Relaxed structures from a DFT study of these cases:
- bis(ethylcyclopentadienyl)ruthenium adsorbed on a full inhibitor layer of CF3COOH (bound by CF3COOH + OH* → C2O2F3* + H2O; 3.4 per nm²) on amorphous SiO2 with 4.1 OH per nm²
- the reaction [C2F3O2]* + Ru(EtCp)2 → EtCp* + [C2F3O2]Ru(EtCp) (Ru(EtCp)2 = bis(ethylcyclopentadienyl)ruthenium) at a full inhibitor layer of CF3COOH (bound by CF3COOH + OH* → C2O2F3* + H2O; 3.4 per nm²) on amorphous SiO2 with 4.1 OH per nm²
- the reaction O-H* + Ru(EtCp)2 → O-Ru(EtCp)* + EtCpH (Ru(EtCp)2 = bis(ethylcyclopentadienyl)ruthenium) at a full inhibitor layer of CF3COOH (bound by CF3COOH + OH* → C2O2F3* + H2O; 3.4 per nm²) on amorphous SiO2 with 4.1 OH per nm²
- bis(ethylcyclopentadienyl)ruthenium adsorbed on a full inhibitor layer of CF3COOH (bound by CF3COOH + OH* → C2O2F3* + H2O; 3.4 per nm²), less one molecule per cell, on amorphous SiO2 with 4.1 OH per nm²
- the reaction [C2F3O2]* + Ru(EtCp)2 → EtCp* + [C2F3O2]Ru(EtCp) (Ru(EtCp)2 = bis(ethylcyclopentadienyl)ruthenium) at a full inhibitor layer of CF3COOH (bound by CF3COOH + OH* → C2O2F3* + H2O; 3.4 per nm²), less one molecule per cell, on amorphous SiO2 with 4.1 OH per nm²
- the reaction O-H* + Ru(EtCp)2 → O-Ru(EtCp)* + EtCpH (Ru(EtCp)2 = bis(ethylcyclopentadienyl)ruthenium) at a full inhibitor layer of CF3COOH (bound by CF3COOH + OH* → C2O2F3* + H2O; 3.4 per nm²), less one molecule per cell, on amorphous SiO2 with 4.1 OH per nm²

They can include metastable forms and reference structures, such as a clean host or a free molecule. Learned potentials proposed many of the starting structures, and made any amorphous part.

A slab (C15F12H16O64RuSi29), relaxed in r2SCAN+rVV10 with the first 34 atoms held:
137
Lattice="12.0481 0 0 -0.1842 12.0409 0 0 0 30" pbc="T T F"
H 6.495 8.504 6
H 1.397 2.37 6.221
H 5.891 4.253 6.189
H 11.44 11.547 6.235
O 0.269 11.591 6.618
O 0.771 2.226 6.933
O 8.161 3.645 7.092
H 10.633 4.226 7.212
Si 6.606 3.958 7.436
Si 6.571 8.685 7.449
Si 0.771 0.764 7.654
O 7.192 10.182 7.744
H 2.94 4.14 7.884
Si 9.444 3.98 8.027
O 5.941 2.668 8.148
O 7.549 7.546 8.092
O 5.076 8.57 8.086
O 2.237 0.405 8.21
O 6.488 5.182 8.481
O 9.145 0.083 8.704
O 11.695 0.874 8.784
O 9.067 5.368 8.81
O 3.884 10.753 8.875
O 9.703 2.679 8.951
Si 7.654 6.183 8.968
Si 7.948 10.878 9.001
Si 3.326 0.06 9.346
Si 10.2 1.178 9.301
Si 4.285 9.267 9.312
O 8.806 9.659 9.647
O 2.968 8.441 9.835
O 6.863 11.426 10.101
O 5.329 9.28 10.562
O 2.308 11.819 10.685
Si 3.007 4.3 9.333
O 2.999 5.896 9.475
O 4.471 1.164 9.655
Si 5.358 2.515 9.663
O 4.378 3.747 9.987
O 1.794 3.612 10.161
O 7.295 6.465 10.511
Si 2.853 7.027 10.587
O 6.533 2.616 10.793
O 10.345 1.099 10.905
Si 9.19 9.479 11.215
O 1.419 6.803 11.323
O 10.675 10.006 11.483
O 11.735 3.278 11.581
O 4.138 7.036 11.586
Si 1.308 3.316 11.682
O 9.012 7.961 11.725
Si 7.092 11.477 11.715
O 9.041 3.168 11.774
Si 10.457 2.362 11.923
Si 7.662 7.09 11.941
Si 4.973 8.403 11.926
Si 7.606 2.429 11.988
Si 2.008 0.295 12.136
O 7.95 0.854 12.079
O 8.17 10.356 12.09
O 1.975 1.927 12.203
O 0.314 11.822 12.303
O 6.409 7.951 12.527
O 1.702 4.575 12.662
O 5.842 11.314 12.724
Si 1.195 6.117 12.781
Si 11.443 10.602 12.766
O 3.992 9.242 12.89
O 8 5.922 12.996
O 2.758 11.598 13.227
O 0.28 9.356 13.291
O 10.723 1.81 13.418
O 11.719 6.115 13.391
O 7.103 2.78 13.497
O 1.936 7.178 13.779
O 10.404 11.226 13.879
Si 3.376 10.295 13.962
Si 1.163 8.507 14.352
Si 5.965 11.274 14.386
Si 10.283 0.673 14.456
O 5.526 5.114 14.517
Si 8.533 5.744 14.49
O 9.171 4.276 14.623
Si 7.38 1.854 14.795
O 7.197 10.376 14.832
O 6.225 0.768 14.916
O 8.793 1.073 14.923
Si 11.25 6.603 14.873
O 9.661 6.853 14.879
O 2.277 9.524 14.894
O 4.548 10.748 14.949
O 1.17 0.872 15.03
C 5.994 5.834 15.342
O 0.047 7.893 15.378
H 9.472 3.933 15.482
O 7.296 6.067 15.567
F 4.953 7.905 15.699
O 11.14 0.76 15.898
O 11.654 5.361 15.921
C 0.418 0.737 15.952
O 7.17 2.781 16.178
C 5.109 6.697 16.269
F 3.911 6.142 16.418
Ru 7.827 9.963 16.626
C 7.98 3.141 17.143
O 9.179 3.268 17.09
F 0.021 3.119 17.218
C 11.325 5.363 17.213
C 0.979 0.444 17.366
H 11.13 10.176 17.357
F 1.276 11.229 17.364
F 5.648 6.878 17.479
H 10.737 8.476 17.514
F 1.986 1.265 17.649
O 10.575 6.117 17.76
C 0.037 4.243 17.948
C 10.675 9.439 18.021
H 9.218 12.011 18.002
F 1.314 4.614 18.115
F 6.195 4.281 18.199
C 9.241 9.782 18.215
C 8.665 11.097 18.173
F 0.059 0.536 18.329
C 7.244 10.976 18.343
C 7.193 3.425 18.443
H 8.291 7.779 18.428
C 8.179 8.854 18.418
H 6.523 11.78 18.351
C 6.948 9.577 18.486
H 5.964 9.148 18.595
F 6.665 2.282 18.906
F 11.553 3.995 19.133
H 0.442 9.123 19.16
C 11.444 9.37 19.342
F 7.985 3.94 19.37
H 11.405 10.322 19.872
H 11.02 8.601 19.99

A slab (C8F12H8O64Si29), relaxed in r2SCAN+rVV10 with the first 34 atoms held:
121
Lattice="12.0481 0 0 -0.1842 12.0409 0 0 0 27.5" pbc="T T F"
H 6.495 8.504 6
H 1.397 2.37 6.221
H 5.891 4.253 6.189
H 11.44 11.547 6.235
O 0.269 11.591 6.618
O 0.771 2.226 6.933
O 8.161 3.645 7.092
H 10.633 4.226 7.212
Si 6.606 3.958 7.436
Si 6.571 8.685 7.449
Si 0.771 0.764 7.654
O 7.192 10.182 7.743
H 2.94 4.14 7.884
Si 9.444 3.98 8.027
O 5.941 2.668 8.148
O 7.549 7.546 8.092
O 5.076 8.57 8.086
O 2.237 0.405 8.21
O 6.488 5.182 8.481
O 9.145 0.083 8.704
O 11.695 0.874 8.784
O 9.067 5.368 8.81
O 3.884 10.753 8.875
O 9.703 2.679 8.951
Si 7.654 6.183 8.968
Si 7.948 10.878 9
Si 3.326 0.06 9.347
Si 10.2 1.178 9.301
Si 4.285 9.267 9.312
O 8.806 9.659 9.647
O 2.968 8.441 9.835
O 6.863 11.426 10.101
O 5.329 9.28 10.562
O 2.308 11.819 10.685
Si 2.914 4.257 9.314
O 4.445 1.183 9.648
Si 5.302 2.55 9.635
O 2.727 5.835 9.562
O 1.732 3.343 9.961
O 4.314 3.78 9.962
O 7.321 6.43 10.528
Si 2.931 7.017 10.618
O 6.48 2.678 10.729
O 10.303 1.162 10.926
Si 9.137 9.492 11.265
O 4.359 6.957 11.387
Si 1.299 3.156 11.514
O 11.725 3.308 11.522
O 8.949 3.27 11.669
O 1.77 6.847 11.733
O 9.005 7.952 11.713
Si 7.032 11.534 11.715
O 10.575 10.007 11.786
Si 7.514 2.527 11.944
Si 10.374 2.49 11.871
Si 5.036 8.357 11.884
Si 7.679 7.062 11.966
Si 1.901 0.206 12.106
O 7.837 0.945 12.09
O 8.042 10.345 12.084
O 1.901 1.819 12.176
O 0.171 11.863 12.278
O 2.022 4.319 12.365
O 6.449 7.959 12.534
O 5.722 11.382 12.652
O 3.972 9.119 12.826
Si 1.741 5.777 12.943
Si 11.089 10.968 12.984
O 7.979 5.919 13.065
O 0.124 8.188 13.234
O 2.617 11.482 13.197
O 6.921 3.024 13.372
O 10.492 2.233 13.476
O 9.828 11.775 13.584
O 0.379 5.693 13.81
O 2.993 6.227 13.935
Si 3.317 10.18 13.863
O 10.093 6.725 14.335
Si 11.641 7.026 14.267
Si 5.778 11.505 14.311
H 9.776 3.768 14.357
Si 8.798 5.788 14.441
O 11.774 10.406 14.359
Si 9.903 1.07 14.456
Si 0.617 9.084 14.538
F 5.588 5.458 14.587
O 5.863 1.032 14.703
O 2.178 9.387 14.696
Si 7.003 2.168 14.755
O 4.471 10.713 14.844
O 8.448 1.484 14.937
O 9.138 4.29 14.864
H 7.425 10.046 14.949
O 7.15 10.98 14.913
O 7.918 8.438 14.988
C 3.311 5.566 15.053
C 4.727 5.978 15.484
F 4.896 7.315 15.476
O 2.668 4.733 15.61
O 0.12 7.897 15.576
O 10.965 1.034 15.725
O 7.97 6.357 15.793
C 7.777 7.656 15.897
O 6.652 3.096 16.066
C 10.923 0.058 16.642
F 5.018 5.522 16.684
O 9.887 11.271 16.748
F 1.007 11.725 16.781
C 7.274 3.061 17.263
C 7.44 8.119 17.332
F 6.778 9.27 17.291
C 0.142 0.102 17.521
O 8.426 2.846 17.463
F 0.399 1.335 17.95
F 6.718 7.223 17.995
F 8.597 8.304 17.977
F 5.025 3.198 18.1
C 6.303 3.357 18.435
F -0.166 11.335 18.562
F 6.485 4.615 18.856
F 6.581 2.534 19.446

A slab (C22F12H26O64RuSi29), relaxed in r2SCAN+rVV10 with the first 34 atoms held:
154
Lattice="12.0481 0 0 -0.1842 12.0409 0 0 0 30" pbc="T T F"
H 6.495 8.504 6
H 1.397 2.37 6.221
H 5.891 4.253 6.189
H 11.44 11.547 6.236
O 0.269 11.591 6.618
O 0.771 2.226 6.933
O 8.161 3.645 7.092
H 10.633 4.226 7.212
Si 6.606 3.958 7.436
Si 6.571 8.685 7.449
Si 0.771 0.764 7.654
O 7.192 10.182 7.744
H 2.94 4.14 7.884
Si 9.444 3.98 8.027
O 5.941 2.668 8.148
O 7.549 7.546 8.092
O 5.076 8.57 8.086
O 2.237 0.405 8.21
O 6.488 5.182 8.481
O 9.145 0.083 8.704
O 11.695 0.874 8.784
O 9.067 5.368 8.81
O 3.884 10.753 8.875
O 9.703 2.679 8.951
Si 7.654 6.183 8.968
Si 7.948 10.878 9.001
Si 3.326 0.06 9.346
Si 10.2 1.178 9.301
Si 4.285 9.267 9.312
O 8.806 9.659 9.647
O 2.968 8.441 9.835
O 6.863 11.426 10.101
O 5.329 9.28 10.562
O 2.308 11.819 10.685
Si 2.995 4.316 9.303
O 3.08 5.917 9.363
Si 5.32 2.527 9.638
O 4.467 1.16 9.654
O 1.758 3.577 10.038
O 4.345 3.745 9.991
O 7.356 6.438 10.542
Si 2.939 6.982 10.547
O 6.518 2.644 10.724
O 10.313 1.128 10.923
Si 9.185 9.521 11.235
O 1.653 6.543 11.384
O 11.706 3.322 11.462
O 4.275 7.019 11.486
Si 1.294 3.31 11.575
O 10.648 10.061 11.628
O 8.988 3.257 11.693
O 9.041 7.998 11.716
Si 7.075 11.537 11.71
Si 10.415 2.467 11.846
Si 7.553 2.521 11.935
Si 5.018 8.394 11.911
Si 7.718 7.105 11.964
Si 1.976 0.275 12.121
O 7.879 0.941 12.105
O 1.881 1.884 12.118
O 8.131 10.393 12.092
O 6.456 7.968 12.528
O 0.313 11.79 12.47
O 1.821 4.425 12.561
O 5.797 11.368 12.689
O 4.026 9.192 12.919
Si 1.598 6.055 12.984
Si 11.224 10.776 12.961
O 8.123 6.015 13.093
O 2.8 11.637 13.196
O 10.581 2.132 13.435
O 6.975 3.026 13.374
O 1.437 7.721 13.372
O 3.186 5.964 13.771
O 10.077 11.599 13.78
Si 3.37 10.299 13.914
O 11.786 9.687 13.998
O 0.408 5.62 14.069
H 9.718 3.772 14.31
Si 5.867 11.509 14.338
Si 10.023 0.994 14.44
F 5.635 5.514 14.487
Si 8.891 5.848 14.486
Si 0.94 8.726 14.478
O 5.958 1.036 14.741
Si 7.117 2.147 14.728
O 10.229 6.715 14.656
O 8.547 1.428 14.868
O 9.139 4.305 14.875
O 2.21 9.665 14.861
H 7.557 10.063 14.894
O 4.551 10.769 14.914
C 3.416 6.206 14.995
O 8.074 8.476 14.979
O 7.231 10.977 14.958
H 1.942 4.01 15.249
Si 11.703 6.369 15.274
C 4.897 6.169 15.368
F 5.324 7.459 15.424
O 0.33 7.821 15.73
O 10.966 1.172 15.812
O 7.952 6.402 15.797
O 2.595 6.495 15.856
C 7.852 7.71 15.883
H 0.88 2.857 16.026
H 2.62 2.633 16.119
O 6.809 3.073 16.073
C 1.828 3.385 16.132
H 11.285 4.327 16.509
F 5.081 5.635 16.578
C 11.609 5.326 16.825
H 3.745 9.453 16.791
C 10.709 0.472 16.915
O 9.753 11.609 17.027
F 6.589 9.199 17.229
C 7.417 2.979 17.254
C 7.506 8.236 17.295
C 1.892 4.172 17.436
O 8.535 2.624 17.482
H 9.611 6.173 17.522
H 2.893 4.59 17.558
C 0.85 5.259 17.624
Ru 1.904 7.387 17.687
C 3.256 9.082 17.676
H 1.324 10.19 17.679
F 0.849 0.708 17.785
C 10.647 5.986 17.76
F 8.62 8.74 17.835
C 11.603 0.958 18.077
F 5.192 3.268 18.126
F 7.051 7.271 18.102
C 1.976 9.472 18.152
F 11.476 2.272 18.285
H 1.766 3.47 18.269
C 6.488 3.428 18.41
H 4.66 7.498 18.41
C 3.733 8.036 18.53
F 6.702 4.726 18.681
C 0.614 5.906 18.842
C 11.277 6.354 18.89
F 11.305 0.318 19.202
C 1.674 8.712 19.33
F 6.763 2.727 19.509
C 2.787 7.83 19.587
H 1.19 5.706 19.733
H 10.829 6.885 19.719
H 3.455 5.115 19.794
H 0.786 8.81 19.934
H 4.882 6.043 20.24
C 3.88 5.761 20.564
C 3.01 6.99 20.801
H 2.048 6.711 21.24
H 3.981 5.179 21.48
H 3.49 7.637 21.546

A slab (C13F9H17O62Si29), relaxed in r2SCAN+rVV10 with the first 34 atoms held:
130
Lattice="12.0481 0 0 -0.1842 12.0409 0 0 0 30" pbc="T T F"
H 6.495 8.504 6
H 1.397 2.37 6.221
H 5.891 4.253 6.189
H 11.44 11.547 6.235
O 0.269 11.591 6.618
O 0.771 2.226 6.933
O 8.161 3.645 7.092
H 10.633 4.226 7.212
Si 6.606 3.958 7.436
Si 6.571 8.685 7.449
Si 0.771 0.764 7.654
O 7.192 10.182 7.744
H 2.94 4.14 7.884
Si 9.444 3.98 8.027
O 5.941 2.668 8.148
O 7.549 7.546 8.092
O 5.076 8.57 8.086
O 2.237 0.405 8.21
O 6.488 5.182 8.481
O 9.145 0.083 8.704
O 11.695 0.874 8.784
O 9.067 5.368 8.81
O 3.884 10.753 8.875
O 9.703 2.679 8.951
Si 7.654 6.183 8.968
Si 7.948 10.878 9.001
Si 3.326 0.06 9.346
Si 10.2 1.178 9.301
Si 4.285 9.267 9.312
O 8.806 9.659 9.647
O 2.968 8.441 9.835
O 6.863 11.426 10.101
O 5.329 9.28 10.562
O 2.308 11.819 10.685
Si 3 4.287 9.33
O 2.941 5.877 9.506
O 4.471 1.169 9.664
Si 5.357 2.522 9.66
O 4.382 3.758 9.986
O 1.803 3.513 10.106
O 7.322 6.449 10.524
Si 2.816 7.033 10.599
O 6.557 2.649 10.768
O 10.338 1.084 10.903
Si 9.202 9.496 11.219
O 1.376 6.833 11.331
O 10.681 10.029 11.51
Si 1.329 3.295 11.643
O 11.752 3.262 11.559
O 4.12 7.033 11.581
O 9.023 7.978 11.718
Si 7.087 11.481 11.716
Si 10.497 2.326 11.925
O 9.072 3.16 11.86
Si 7.682 7.105 11.95
Si 4.964 8.396 11.917
Si 7.595 2.436 11.986
Si 2.018 0.274 12.147
O 7.935 0.869 12.05
O 8.164 10.361 12.093
O 1.967 1.909 12.222
O 0.34 11.785 12.381
O 1.774 4.585 12.541
O 6.404 7.948 12.507
O 5.843 11.331 12.733
Si 1.209 6.103 12.788
Si 11.43 10.578 12.834
O 3.997 9.251 12.878
O 8.04 5.985 13.046
O 2.778 11.618 13.26
O 10.773 1.792 13.412
O 0.222 9.312 13.375
O 7.063 2.837 13.47
O 11.806 5.979 13.514
H 9.242 3.801 13.67
O 1.98 7.182 13.742
O 10.379 11.239 13.903
Si 3.378 10.28 13.971
Si 1.165 8.456 14.392
Si 5.938 11.356 14.397
Si 10.248 0.689 14.468
Si 8.653 5.703 14.505
O 9.224 4.195 14.554
O 8.73 1.108 14.788
Si 7.34 1.919 14.799
O 6.146 0.858 14.872
H 2.528 4.57 14.94
O 2.278 9.514 14.884
O 7.249 10.628 14.94
H 1.25 3.376 14.957
O 9.8 6.707 15.006
O 4.566 10.724 14.95
Si 11.411 6.393 15.086
H 7.239 9.674 15.098
O 7.067 7.953 15.382
H 3.456 2.377 15.53
O 0.154 7.78 15.456
C 1.94 3.927 15.605
O 7.343 5.742 15.564
C 6.672 6.869 15.714
O 11.18 0.953 15.817
F 4.746 5.502 15.979
F 4.464 7.648 15.954
O 7.162 2.855 16.148
H 11.131 4.213 16.114
C 2.893 2.941 16.279
C 5.275 6.669 16.349
C 11.742 5.085 16.371
C 1.144 4.761 16.559
H 2.344 2.234 16.9
H 3.613 3.455 16.915
C 10.823 0.437 17.001
C 7.991 3.051 17.168
O 9.761 11.69 17.18
O 9.134 2.715 17.253
C 11.353 5.78 17.639
C 1.536 5.291 17.747
F 5.363 6.7 17.682
H 10.359 6.141 17.859
F 0.881 0.305 18.028
F 11.986 2.259 18.013
C 11.749 0.952 18.12
F 5.994 3.929 18.181
H 2.53 5.22 18.17
C 7.315 3.825 18.326
F 7.831 5.065 18.386
C 0.415 5.925 18.4
F 11.225 0.702 19.311
H 0.464 6.427 19.356
F 7.572 3.212 19.478

A molecule (C9F3H9O2Ru), relaxed in r2SCAN+rVV10:
24
C9F3H9O2Ru
O 2.051 -1.148 -0.152
C 1.728 -1.003 -1.305
O 0.888 -0.141 -1.803
C 2.323 -1.904 -2.416
F 2.954 -1.163 -3.344
F 3.196 -2.782 -1.927
F 1.347 -2.592 -3.037
Ru -0.228 1.175 -0.835
C -1.838 1.361 0.507
C -0.69 0.76 1.149
C -0.608 -0.583 1.792
C -1.417 -1.66 1.079
C 0.377 1.726 1.064
C -0.123 2.89 0.383
C -1.495 2.67 0.066
H -2.793 0.88 0.355
H 0.443 -0.876 1.831
H -0.953 -0.484 2.829
H -1.294 -2.621 1.577
H -1.081 -1.769 0.046
H -2.483 -1.427 1.067
H 1.385 1.574 1.42
H 0.45 3.77 0.13
H -2.137 3.346 -0.477

A molecule (C9F3H9O2Ru), relaxed in r2SCAN+rVV10:
24
C9F3H9O2Ru
O -1.577 1.143 -1.762
C -0.775 0.861 -2.69
O 0.442 0.62 -2.486
C -1.328 0.762 -4.126
F -2.264 1.688 -4.348
F -0.364 0.908 -5.035
F -1.888 -0.448 -4.299
Ru 0.08 0.955 -0.364
C -0.521 0.704 1.638
C 0.374 -0.351 1.225
C 0.071 -1.809 1.222
C 0.403 -2.452 2.573
C 1.633 0.26 0.881
C 1.494 1.668 1.018
C 0.158 1.944 1.491
H -1.549 0.571 1.939
H -0.986 -1.957 0.988
H 0.645 -2.294 0.427
H 0.178 -3.518 2.557
H -0.177 -1.992 3.375
H 1.46 -2.33 2.812
H 2.504 -0.263 0.513
H 2.244 2.407 0.781
H -0.258 2.924 1.669

A molecule (C9F3H9O2Ru), relaxed in r2SCAN+rVV10:
24
C9F3H9O2Ru
O -0.579 0.591 -2.477
C 0.627 0.824 -2.751
O 1.481 1.107 -1.872
C 1.092 0.711 -4.217
F 0.089 0.926 -5.068
F 2.068 1.581 -4.484
F 1.567 -0.528 -4.432
Ru -0.093 0.928 -0.381
C -1.578 0.26 0.96
C -0.3 -0.337 1.256
C 0.008 -1.794 1.276
C -0.262 -2.404 2.655
C 0.609 0.73 1.595
C -0.081 1.964 1.448
C -1.438 1.672 1.051
H -2.464 -0.275 0.651
H -0.598 -2.3 0.52
H 1.055 -1.944 1
H -0.032 -3.47 2.656
H -1.308 -2.28 2.937
H 0.35 -1.923 3.42
H 1.652 0.608 1.848
H 0.34 2.95 1.577
H -2.202 2.403 0.832
